Relaxed crystal structures

WCl6 (R-3), relaxed in r2SCAN+rVV10:
{"group": "R-3", "cell": {"a": 6.05, "c": 16.62}, "sites": [["W", "3a", 0, 0, 0], ["Cl", "18f", 0.3071, 0.3112, 0.0796]]}

WCl6 (R3m), relaxed in r2SCAN+rVV10:
{"group": "R3m", "cell": {"a": 6.675, "c": 17.623}, "sites": [["W", "3a", 0, 0, 0], ["Cl", "9b", 0.1535, 0.8465, 0.0834], ["Cl", "9b", 0.1532, 0.8468, 0.9165]]}

MgWTe2Cl2 (P3m1), relaxed in r2SCAN+rVV10:
{"group": "P3m1", "cell": {"a": 3.567, "c": 13.259}, "sites": [["W", "1b", "1/3", "2/3", 0], ["Te", "1c", "2/3", "1/3", 0.135], ["Te", "1c", "2/3", "1/3", 0.8651], ["Mg", "1c", "2/3", "1/3", 0.4982], ["Cl", "1b", "1/3", "2/3", 0.3938], ["Cl", "1a", 0, 0, 0.6025]]}

Mg2WTe2Cl4 (R3m), relaxed in r2SCAN+rVV10:
{"group": "R3m", "cell": {"a": 3.578, "c": 57.092}, "sites": [["W", "3a", "1/3", "2/3", 0], ["Te", "3a", "2/3", "1/3", 0.0313], ["Te", "3a", "2/3", "1/3", 0.9687], ["Cl", "3a", "1/3", "2/3", 0.0913], ["Mg", "3a", "2/3", "1/3", 0.1155], ["Cl", "3a", 0, 0, 0.1396], ["Cl", "3a", "2/3", "1/3", 0.1937], ["Mg", "3a", "1/3", "2/3", 0.2179], ["Cl", "3a", 0, 0, 0.242]]}

Zn2WTe2Cl4 (R3m), relaxed in r2SCAN+rVV10:
{"group": "R3m", "cell": {"a": 3.539, "c": 56.673}, "sites": [["W", "3a", "1/3", "2/3", 0], ["Te", "3a", "2/3", "1/3", 0.0318], ["Te", "3a", "2/3", "1/3", 0.9682], ["Cl", "3a", "1/3", "2/3", 0.0916], ["Zn", "3a", "2/3", "1/3", 0.1157], ["Cl", "3a", 0, 0, 0.1397], ["Cl", "3a", "2/3", "1/3", 0.1936], ["Zn", "3a", "1/3", "2/3", 0.2176], ["Cl", "3a", 0, 0, 0.2417]]}

Mg2WTe2Cl4 (R3m), relaxed in r2SCAN:
{"group": "R3m", "cell": {"a": 3.596, "c": 59.436}, "sites": [["W", "3a", "1/3", "2/3", 0], ["Te", "3a", "2/3", "1/3", 0.0299], ["Te", "3a", "2/3", "1/3", 0.9701], ["Cl", "3a", "1/3", "2/3", 0.0923], ["Mg", "3a", "2/3", "1/3", 0.1154], ["Cl", "3a", 0, 0, 0.1386], ["Cl", "3a", "2/3", "1/3", 0.1946], ["Mg", "3a", "1/3", "2/3", 0.2178], ["Cl", "3a", 0, 0, 0.241]]}
